Relaxed structures: P-6m2 GaSe(0001) on R-3m Ba3V2O8(0001)

7 cells of GaSe(0001) on 3 of Ba3V2O8(0001), with [5-4-10] along [10-10]; the film is strained by +0.1% and +0.1% in the plane and +0.1% along its normal. The learned potential PET-MAD placed the film on the substrate, for up to three pairs of terminations. DFT then relaxed up to 6 Å on each side of the interface, with the rest of the substrate held and the rest of the film rigid, and the same atoms of each slab alone.

The interface (27 Ba, 56 Ga, 72 O, 56 Se and 18 V atoms), relaxed in r2SCAN+rVV10:
229
Lattice="0 9.9606 0 -8.6261 -4.9803 0 0 0 64.8" pbc="T T F"
Ba -5.745 -0.002 6.696
Ba -8.62 4.979 6.696
Ba -2.87 4.979 6.696
O -2.897 0.064 7.144
O -5.773 5.044 7.144
O -0.022 5.044 7.144
O -7.123 -2.504 7.158
O -7.234 2.442 7.154
O -1.483 2.442 7.154
O -4.248 2.477 7.158
O -4.359 7.423 7.154
O -1.373 7.457 7.158
V -2.875 1.658 7.746
V -5.75 6.638 7.746
V 0.001 6.638 7.746
Ba -8.625 -1.654 9.236
Ba -2.874 -1.654 9.236
O -5.752 -0.006 9.162
Ba -5.75 3.327 9.236
O -2.876 4.974 9.162
O -0.001 9.954 9.162
O -8.625 1.642 9.458
O -2.874 1.642 9.458
O -5.749 6.622 9.458
V -5.751 0 10.873
V 0 0 10.873
V -2.876 4.98 10.873
O -7.15 -0.808 11.44
O -4.352 -0.808 11.44
O -1.399 -0.808 11.44
O -5.751 1.616 11.44
O 0 1.615 11.44
O -7.227 4.173 11.44
O -4.274 4.173 11.44
O -1.476 4.173 11.44
O -2.875 6.596 11.44
Ba -5.751 -3.32 12.014
Ba -2.875 1.66 12.014
Ba 0 6.64 12.014
Ba -2.875 -1.66 13.645
Ba -5.751 3.32 13.645
Ba 0 3.32 13.645
O -7.227 -4.173 14.22
O -5.751 -1.615 14.22
O -7.15 0.808 14.22
O -4.352 0.808 14.22
O -1.399 0.808 14.22
O -2.875 3.365 14.22
O -4.274 5.788 14.22
O -1.476 5.788 14.22
O 0 8.345 14.22
V -5.751 0 14.803
V 0 0 14.803
V -2.875 4.98 14.803
O -2.875 -1.66 16.248
O -5.751 3.32 16.248
O 0 3.32 16.248
Ba -5.751 -3.32 16.377
Ba -2.875 1.66 16.377
Ba 0 6.64 16.377
O -5.751 0 16.506
O 0 0 16.506
O -2.875 4.98 16.506
V -2.875 -1.66 17.951
V -5.751 3.32 17.951
V 0 3.32 17.951
O -7.227 -2.468 18.535
O -4.274 -2.468 18.535
O -2.875 -0.045 18.535
O -7.15 2.512 18.535
O -4.352 2.512 18.535
O -1.399 2.512 18.535
O -5.751 4.936 18.535
O 0 4.936 18.535
O -1.476 7.493 18.535
Ba -5.751 0 19.109
Ba 0 0 19.109
Ba -2.875 4.98 19.109
Ba -5.751 -3.32 20.741
Ba -2.875 1.66 20.741
Ba 0 6.64 20.741
O -7.227 -0.852 21.315
O -4.274 -0.852 21.315
O -1.476 -0.852 21.315
O -5.751 1.705 21.315
O 0 1.705 21.315
O -7.15 4.128 21.315
O -4.352 4.128 21.315
O -1.399 4.128 21.315
O -2.875 6.685 21.315
V -2.875 -1.661 21.881
V -5.752 3.32 21.883
V 0.001 3.321 21.882
O -8.604 1.652 23.306
O -2.883 1.664 23.345
O -5.759 6.622 23.336
Ba -5.727 0.013 23.519
Ba -0.009 0.027 23.519
Ba -2.891 4.952 23.518
O -2.882 -1.655 23.589
O -5.739 3.32 23.591
O -0.003 3.306 23.59
V -8.621 1.66 25.012
V -5.752 6.638 25.046
V -2.876 1.661 25.06
O -5.662 -1.722 25.632
O -7.277 0.806 25.625
O -1.548 0.764 25.646
O -8.559 3.258 25.607
O -4.411 5.766 25.645
O -1.415 5.902 25.603
O -7.177 -4.042 25.653
O -4.314 0.96 25.655
O -2.762 3.258 25.653
Ba -8.61 -1.628 26.055
Ba -5.783 3.323 26.06
Ba -2.859 8.268 26.05
Se -6.912 0.189 29.225
Se -8.142 3.748 29.227
Se -1.984 5.883 29.224
Se -5.68 6.594 29.208
Se -3.22 -0.515 29.322
Se -0.751 2.318 29.315
Se -4.441 3.039 29.306
Ga -7.7 -4.098 30.407
Ga -5.306 -1.249 30.409
Ga -2.806 1.619 30.445
Ga -6.525 2.319 30.415
Ga -0.331 4.487 30.417
Ga -4.035 5.208 30.405
Ga -1.553 7.995 30.417
Ga -7.728 -4.081 32.843
Ga -5.275 -1.235 32.843
Ga -6.505 2.322 32.848
Ga -0.34 4.466 32.849
Ga -4.036 5.177 32.841
Ga -1.566 8.015 32.849
Ga -2.805 1.615 32.866
Se -3.215 -0.521 34.001
Se -6.912 0.191 34.001
Se -0.75 2.325 34.001
Se -4.447 3.037 34.001
Se -8.144 3.748 34.001
Se -1.982 5.883 34.001
Se -5.679 6.594 34.001
Se -7.73 -4.076 37.279
Se -5.265 -1.23 37.279
Se -2.8 1.616 37.279
Se -6.497 2.327 37.279
Se -0.336 4.462 37.279
Se -4.033 5.173 37.279
Se -1.568 8.019 37.279
Ga -7.319 -1.941 38.436
Ga -1.158 0.193 38.436
Ga -4.855 0.904 38.436
Ga -8.552 1.616 38.436
Ga -2.39 3.75 38.436
Ga -6.087 4.462 38.436
Ga -3.622 7.308 38.436
Ga -7.322 -1.943 40.868
Ga -1.16 0.192 40.868
Ga -4.857 0.903 40.868
Ga -8.554 1.615 40.868
Ga -2.393 3.749 40.868
Ga -6.089 4.461 40.868
Ga -3.625 7.307 40.868
Se -7.733 -4.077 42.024
Se -5.268 -1.231 42.024
Se -2.803 1.615 42.024
Se -6.5 2.326 42.024
Se -0.339 4.461 42.024
Se -4.036 5.172 42.024
Se -1.571 8.018 42.024
Se -3.216 -0.523 45.3
Se -6.912 0.189 45.3
Se -0.751 2.323 45.3
Se -4.448 3.035 45.3
Se -8.145 3.746 45.3
Se -1.983 5.881 45.3
Se -5.68 6.592 45.3
Ga -7.734 -4.08 46.458
Ga -5.269 -1.234 46.458
Ga -2.805 1.612 46.458
Ga -6.502 2.323 46.458
Ga -0.34 4.458 46.458
Ga -4.037 5.169 46.458
Ga -1.573 8.015 46.458
Ga -7.733 -4.078 48.89
Ga -5.268 -1.232 48.89
Ga -2.804 1.614 48.89
Ga -6.501 2.325 48.89
Ga -0.339 4.459 48.89
Ga -4.036 5.171 48.89
Ga -1.572 8.017 48.89
Se -3.215 -0.521 50.044
Se -6.912 0.191 50.044
Se -0.75 2.325 50.044
Se -4.447 3.037 50.044
Se -8.144 3.748 50.044
Se -1.982 5.883 50.044
Se -5.679 6.594 50.044
Se -7.73 -4.076 53.322
Se -5.265 -1.23 53.322
Se -2.8 1.616 53.322
Se -6.497 2.327 53.322
Se -0.336 4.462 53.322
Se -4.033 5.173 53.322
Se -1.568 8.019 53.322
Ga -7.318 -1.942 54.48
Ga -1.157 0.193 54.48
Ga -4.854 0.904 54.48
Ga -8.55 1.616 54.48
Ga -2.389 3.75 54.48
Ga -6.086 4.462 54.48
Ga -3.621 7.308 54.48
Ga -7.324 -1.94 56.921
Ga -1.162 0.194 56.921
Ga -4.859 0.905 56.921
Ga -8.556 1.617 56.921
Ga -2.395 3.751 56.921
Ga -6.091 4.463 56.921
Ga -3.627 7.309 56.921
Se -7.734 -4.074 58.079
Se -5.269 -1.228 58.079
Se -2.804 1.617 58.079
Se -6.501 2.329 58.079
Se -0.34 4.463 58.079
Se -4.037 5.175 58.079
Se -1.572 8.021 58.079

The strained slab of P-6m2 GaSe(0001) alone (56 Ga and 56 Se atoms), relaxed in r2SCAN+rVV10:
112
Lattice="0 9.9606 0 -8.6261 -4.9803 0 0 0 43.2" pbc="T T F"
Se -3.215 -0.52 7.183
Se -6.912 0.191 7.183
Se -0.751 2.326 7.183
Se -4.448 3.037 7.183
Se -8.145 3.749 7.183
Se -1.983 5.883 7.183
Se -5.68 6.594 7.183
Ga -7.735 -4.078 8.342
Ga -5.27 -1.232 8.342
Ga -2.806 1.614 8.342
Ga -6.503 2.325 8.342
Ga -0.341 4.46 8.342
Ga -4.038 5.171 8.342
Ga -1.573 8.017 8.342
Ga -7.729 -4.079 10.782
Ga -5.265 -1.233 10.782
Ga -2.8 1.612 10.782
Ga -6.497 2.324 10.782
Ga -0.336 4.458 10.782
Ga -4.033 5.17 10.782
Ga -1.568 8.016 10.782
Se -3.212 -0.521 11.94
Se -6.908 0.19 11.94
Se -0.747 2.324 11.94
Se -4.444 3.036 11.94
Se -8.141 3.747 11.94
Se -1.979 5.882 11.94
Se -5.676 6.593 11.94
Se -7.727 -4.077 15.218
Se -5.262 -1.231 15.218
Se -2.797 1.615 15.218
Se -6.494 2.326 15.218
Se -0.333 4.461 15.218
Se -4.03 5.172 15.218
Se -1.565 8.018 15.218
Ga -7.316 -1.942 16.375
Ga -1.155 0.192 16.375
Ga -4.852 0.904 16.375
Ga -8.549 1.615 16.375
Ga -2.387 3.75 16.375
Ga -6.084 4.461 16.375
Ga -3.619 7.307 16.375
Ga -7.319 -1.943 18.806
Ga -1.157 0.191 18.806
Ga -4.854 0.902 18.806
Ga -8.551 1.614 18.806
Ga -2.389 3.748 18.806
Ga -6.086 4.46 18.806
Ga -3.622 7.306 18.806
Se -7.729 -4.078 19.962
Se -5.265 -1.232 19.962
Se -2.8 1.614 19.962
Se -6.497 2.325 19.962
Se -0.336 4.46 19.962
Se -4.033 5.171 19.962
Se -1.568 8.017 19.962
Se -3.212 -0.523 23.238
Se -6.909 0.188 23.238
Se -0.748 2.322 23.238
Se -4.445 3.034 23.238
Se -8.142 3.745 23.238
Se -1.98 5.88 23.238
Se -5.677 6.591 23.238
Ga -7.731 -4.081 24.396
Ga -5.266 -1.235 24.396
Ga -2.802 1.611 24.396
Ga -6.499 2.323 24.396
Ga -0.337 4.457 24.396
Ga -4.034 5.168 24.396
Ga -1.569 8.014 24.396
Ga -7.73 -4.079 26.829
Ga -5.265 -1.233 26.829
Ga -2.801 1.613 26.829
Ga -6.498 2.324 26.829
Ga -0.336 4.459 26.829
Ga -4.033 5.17 26.829
Ga -1.568 8.016 26.829
Se -3.212 -0.521 27.983
Se -6.908 0.19 27.983
Se -0.747 2.324 27.983
Se -4.444 3.036 27.983
Se -8.141 3.747 27.983
Se -1.979 5.882 27.983
Se -5.676 6.593 27.983
Se -7.727 -4.077 31.261
Se -5.262 -1.231 31.261
Se -2.797 1.615 31.261
Se -6.494 2.326 31.261
Se -0.333 4.461 31.261
Se -4.03 5.172 31.261
Se -1.565 8.018 31.261
Ga -7.315 -1.942 32.419
Ga -1.153 0.192 32.419
Ga -4.85 0.903 32.419
Ga -8.547 1.615 32.419
Ga -2.386 3.749 32.419
Ga -6.083 4.461 32.419
Ga -3.618 7.307 32.419
Ga -7.321 -1.941 34.859
Ga -1.159 0.193 34.859
Ga -4.856 0.905 34.859
Ga -8.553 1.616 34.859
Ga -2.392 3.75 34.859
Ga -6.088 4.462 34.859
Ga -3.624 7.308 34.859
Se -7.731 -4.075 36.017
Se -5.266 -1.229 36.017
Se -2.801 1.617 36.017
Se -6.498 2.328 36.017
Se -0.337 4.463 36.017
Se -4.034 5.174 36.017
Se -1.569 8.02 36.017

The interface (27 Ba, 56 Ga, 72 O, 56 Se and 18 V atoms), relaxed in r2SCAN+rVV10:
229
Lattice="0 9.9606 0 -8.6261 -4.9803 0 0 0 64.8" pbc="T T F"
Ba -5.745 -0.002 6.697
Ba -8.62 4.979 6.697
Ba -2.87 4.979 6.697
O -2.897 0.064 7.146
O -5.773 5.044 7.146
O -0.022 5.044 7.146
O -7.123 -2.504 7.16
O -7.234 2.442 7.156
O -1.483 2.442 7.156
O -4.248 2.477 7.16
O -4.359 7.423 7.156
O -1.373 7.457 7.16
V -2.875 1.658 7.747
V -5.75 6.638 7.747
V 0.001 6.638 7.747
Ba -8.625 -1.654 9.237
Ba -2.874 -1.654 9.237
O -5.752 -0.006 9.164
Ba -5.75 3.327 9.237
O -2.876 4.974 9.164
O -0.001 9.954 9.164
O -8.625 1.642 9.459
O -2.874 1.642 9.459
O -5.749 6.622 9.459
V -5.751 0 10.874
V 0 0 10.874
V -2.876 4.98 10.874
O -7.15 -0.808 11.441
O -4.352 -0.808 11.441
O -1.399 -0.808 11.441
O -5.751 1.616 11.441
O 0 1.615 11.441
O -7.227 4.173 11.441
O -4.274 4.173 11.441
O -1.476 4.173 11.441
O -2.875 6.596 11.441
Ba -5.751 -3.32 12.015
Ba -2.875 1.66 12.015
Ba 0 6.64 12.015
Ba -2.875 -1.66 13.647
Ba -5.751 3.32 13.647
Ba 0 3.32 13.647
O -7.227 -4.173 14.221
O -5.751 -1.615 14.221
O -7.15 0.808 14.221
O -4.352 0.808 14.221
O -1.399 0.808 14.221
O -2.875 3.365 14.221
O -4.274 5.788 14.221
O -1.476 5.788 14.221
O 0 8.345 14.221
V -5.751 0 14.804
V 0 0 14.804
V -2.875 4.98 14.804
O -2.875 -1.66 16.249
O -5.751 3.32 16.249
O 0 3.32 16.249
Ba -5.751 -3.32 16.379
Ba -2.875 1.66 16.379
Ba 0 6.64 16.379
O -5.751 0 16.508
O 0 0 16.508
O -2.875 4.98 16.508
V -2.875 -1.66 17.953
V -5.751 3.32 17.953
V 0 3.32 17.953
O -7.227 -2.468 18.536
O -4.274 -2.468 18.536
O -2.875 -0.045 18.536
O -7.15 2.512 18.536
O -4.352 2.512 18.536
O -1.399 2.512 18.536
O -5.751 4.936 18.536
O 0 4.936 18.536
O -1.476 7.493 18.536
Ba -5.751 0 19.11
Ba 0 0 19.11
Ba -2.875 4.98 19.11
Ba -5.751 -3.32 20.742
Ba -2.875 1.66 20.742
Ba 0 6.64 20.742
O -7.227 -0.852 21.316
O -4.274 -0.852 21.316
O -1.476 -0.852 21.316
O -5.751 1.705 21.316
O 0 1.705 21.316
O -7.15 4.128 21.316
O -4.352 4.128 21.316
O -1.399 4.128 21.316
O -2.875 6.685 21.316
V -2.876 -1.66 21.884
V -5.75 3.321 21.883
V 0 3.32 21.883
O -2.886 1.642 23.337
O -5.73 6.643 23.307
O -0.014 6.65 23.346
Ba -5.756 0.023 23.52
Ba -2.849 4.992 23.52
Ba -0.016 9.93 23.519
O -5.755 3.309 23.591
O -0.009 3.327 23.59
O -2.865 8.302 23.593
V -5.746 -3.318 25.014
V -2.877 1.657 25.047
V -0.002 6.642 25.061
O -7.165 -4.06 25.603
O -5.684 -1.722 25.614
O -7.298 0.765 25.642
O -1.535 0.786 25.645
O -2.787 3.258 25.634
O -4.401 5.787 25.622
O -4.301 0.937 25.655
O -8.514 3.257 25.658
O -1.438 5.938 25.658
Ba -8.61 -1.692 26.052
Ba -2.907 -1.658 26.062
Ba -5.734 3.353 26.056
Se -7.74 -4.074 29.225
Se -5.273 -1.229 29.227
Se -2.81 1.617 29.209
Se -4.042 5.173 29.225
Se -6.508 2.321 29.316
Se -0.351 4.468 29.322
Se -1.571 8.023 29.308
Ga -7.31 -1.962 30.417
Ga -1.166 0.232 30.406
Ga -4.831 0.885 30.408
Ga -8.562 1.622 30.446
Ga -2.436 3.734 30.409
Ga -6.088 4.49 30.417
Ga -3.656 7.303 30.416
Ga -7.322 -1.942 32.85
Ga -1.167 0.2 32.842
Ga -4.859 0.903 32.843
Ga -2.405 3.749 32.844
Ga -6.097 4.47 32.849
Ga -3.636 7.305 32.849
Ga -8.561 1.618 32.867
Se -7.739 -4.075 34.001
Se -5.274 -1.229 34.001
Se -2.81 1.617 34.001
Se -6.507 2.329 34.001
Se -0.345 4.463 34.001
Se -4.042 5.174 34.001
Se -1.577 8.02 34.001
Se -3.222 -0.52 37.277
Se -6.919 0.191 37.277
Se -0.757 2.325 37.277
Se -4.454 3.037 37.277
Se -8.151 3.748 37.277
Se -1.99 5.883 37.277
Se -5.686 6.594 37.277
Ga -7.74 -4.078 38.435
Ga -5.276 -1.232 38.435
Ga -2.811 1.614 38.435
Ga -6.508 2.326 38.435
Ga -0.346 4.46 38.435
Ga -4.043 5.171 38.435
Ga -1.579 8.017 38.435
Ga -7.739 -4.076 40.867
Ga -5.275 -1.23 40.867
Ga -2.81 1.616 40.867
Ga -6.507 2.327 40.867
Ga -0.345 4.462 40.867
Ga -4.042 5.173 40.867
Ga -1.578 8.019 40.867
Se -3.221 -0.518 42.022
Se -6.918 0.193 42.022
Se -0.756 2.328 42.022
Se -4.453 3.039 42.022
Se -8.15 3.75 42.022
Se -1.988 5.885 42.022
Se -5.685 6.596 42.022
Se -7.736 -4.074 45.3
Se -5.271 -1.228 45.3
Se -2.807 1.618 45.3
Se -6.504 2.33 45.3
Se -0.342 4.464 45.3
Se -4.039 5.175 45.3
Se -1.575 8.021 45.3
Ga -7.326 -1.939 46.457
Ga -1.164 0.195 46.457
Ga -4.861 0.907 46.457
Ga -8.558 1.618 46.457
Ga -2.396 3.753 46.457
Ga -6.093 4.464 46.457
Ga -3.629 7.31 46.457
Ga -7.328 -1.94 48.888
Ga -1.166 0.194 48.888
Ga -4.863 0.906 48.888
Ga -8.56 1.617 48.888
Ga -2.399 3.751 48.888
Ga -6.096 4.463 48.888
Ga -3.631 7.309 48.888
Se -7.739 -4.075 50.044
Se -5.274 -1.229 50.044
Se -2.81 1.617 50.044
Se -6.507 2.329 50.044
Se -0.345 4.463 50.044
Se -4.042 5.174 50.044
Se -1.577 8.02 50.044
Se -3.222 -0.52 53.32
Se -6.919 0.191 53.32
Se -0.757 2.325 53.32
Se -4.454 3.037 53.32
Se -8.151 3.748 53.32
Se -1.99 5.883 53.32
Se -5.686 6.594 53.32
Ga -7.739 -4.078 54.478
Ga -5.275 -1.232 54.478
Ga -2.81 1.614 54.478
Ga -6.507 2.325 54.478
Ga -0.346 4.46 54.478
Ga -4.043 5.171 54.478
Ga -1.578 8.017 54.478
Ga -7.746 -4.077 56.919
Ga -5.281 -1.231 56.919
Ga -2.817 1.615 56.919
Ga -6.513 2.326 56.919
Ga -0.352 4.46 56.919
Ga -4.049 5.172 56.919
Ga -1.584 8.018 56.919
Se -3.226 -0.519 58.077
Se -6.923 0.192 58.077
Se -0.762 2.327 58.077
Se -4.459 3.038 58.077
Se -8.155 3.75 58.077
Se -1.994 5.884 58.077
Se -5.691 6.596 58.077

The strained slab of P-6m2 GaSe(0001) alone (56 Ga and 56 Se atoms), relaxed in r2SCAN+rVV10:
112
Lattice="0 9.9606 0 -8.6261 -4.9803 0 0 0 43.2" pbc="T T F"
Se -7.74 -4.073 7.185
Se -5.277 -1.228 7.186
Se -2.811 1.619 7.183
Se -6.508 2.33 7.184
Se -0.346 4.463 7.185
Se -4.043 5.175 7.184
Se -1.578 8.021 7.183
Ga -7.331 -1.943 8.342
Ga -1.17 0.194 8.343
Ga -4.865 0.907 8.342
Ga -8.562 1.616 8.342
Ga -2.401 3.752 8.342
Ga -6.098 4.463 8.341
Ga -3.633 7.31 8.342
Ga -7.327 -1.941 10.781
Ga -1.164 0.193 10.783
Ga -4.861 0.905 10.782
Ga -8.558 1.616 10.782
Ga -2.396 3.751 10.782
Ga -6.093 4.462 10.782
Ga -3.628 7.307 10.782
Se -7.737 -4.075 11.94
Se -5.272 -1.229 11.94
Se -2.808 1.617 11.94
Se -6.504 2.328 11.94
Se -0.343 4.463 11.94
Se -4.04 5.174 11.94
Se -1.575 8.02 11.94
Se -3.22 -0.521 15.216
Se -6.917 0.191 15.216
Se -0.755 2.325 15.216
Se -4.452 3.036 15.216
Se -8.149 3.748 15.216
Se -1.987 5.882 15.216
Se -5.684 6.594 15.216
Ga -7.738 -4.078 16.375
Ga -5.274 -1.232 16.375
Ga -2.809 1.614 16.375
Ga -6.506 2.325 16.375
Ga -0.344 4.46 16.375
Ga -4.041 5.171 16.375
Ga -1.577 8.017 16.375
Ga -7.737 -4.076 18.807
Ga -5.273 -1.23 18.807
Ga -2.808 1.615 18.807
Ga -6.505 2.327 18.807
Ga -0.343 4.461 18.807
Ga -4.04 5.173 18.807
Ga -1.576 8.019 18.807
Se -3.219 -0.519 19.961
Se -6.916 0.193 19.961
Se -0.754 2.327 19.961
Se -4.451 3.039 19.961
Se -8.148 3.75 19.961
Se -1.986 5.885 19.961
Se -5.683 6.596 19.961
Se -7.734 -4.074 23.239
Se -5.269 -1.228 23.239
Se -2.805 1.618 23.239
Se -6.502 2.329 23.239
Se -0.34 4.463 23.239
Se -4.037 5.175 23.239
Se -1.572 8.021 23.239
Ga -7.323 -1.94 24.396
Ga -1.162 0.195 24.396
Ga -4.859 0.906 24.396
Ga -8.556 1.618 24.396
Ga -2.394 3.752 24.396
Ga -6.091 4.464 24.396
Ga -3.627 7.31 24.396
Ga -7.326 -1.941 26.828
Ga -1.164 0.194 26.828
Ga -4.861 0.905 26.828
Ga -8.558 1.617 26.828
Ga -2.397 3.751 26.828
Ga -6.093 4.463 26.828
Ga -3.629 7.308 26.828
Se -7.737 -4.075 27.984
Se -5.272 -1.229 27.984
Se -2.808 1.617 27.984
Se -6.504 2.328 27.984
Se -0.343 4.463 27.984
Se -4.04 5.174 27.984
Se -1.575 8.02 27.984
Se -3.22 -0.521 31.26
Se -6.917 0.191 31.26
Se -0.755 2.325 31.26
Se -4.452 3.036 31.26
Se -8.149 3.748 31.26
Se -1.987 5.882 31.26
Se -5.684 6.594 31.26
Ga -7.737 -4.079 32.417
Ga -5.273 -1.233 32.417
Ga -2.808 1.613 32.417
Ga -6.505 2.325 32.417
Ga -0.344 4.459 32.417
Ga -4.04 5.171 32.417
Ga -1.576 8.017 32.417
Ga -7.744 -4.078 34.858
Ga -5.279 -1.232 34.858
Ga -2.814 1.614 34.858
Ga -6.511 2.326 34.858
Ga -0.35 4.46 34.858
Ga -4.047 5.172 34.858
Ga -1.582 8.018 34.858
Se -3.224 -0.52 36.017
Se -6.921 0.192 36.017
Se -0.76 2.326 36.017
Se -4.457 3.038 36.017
Se -8.153 3.749 36.017
Se -1.992 5.884 36.017
Se -5.689 6.595 36.017
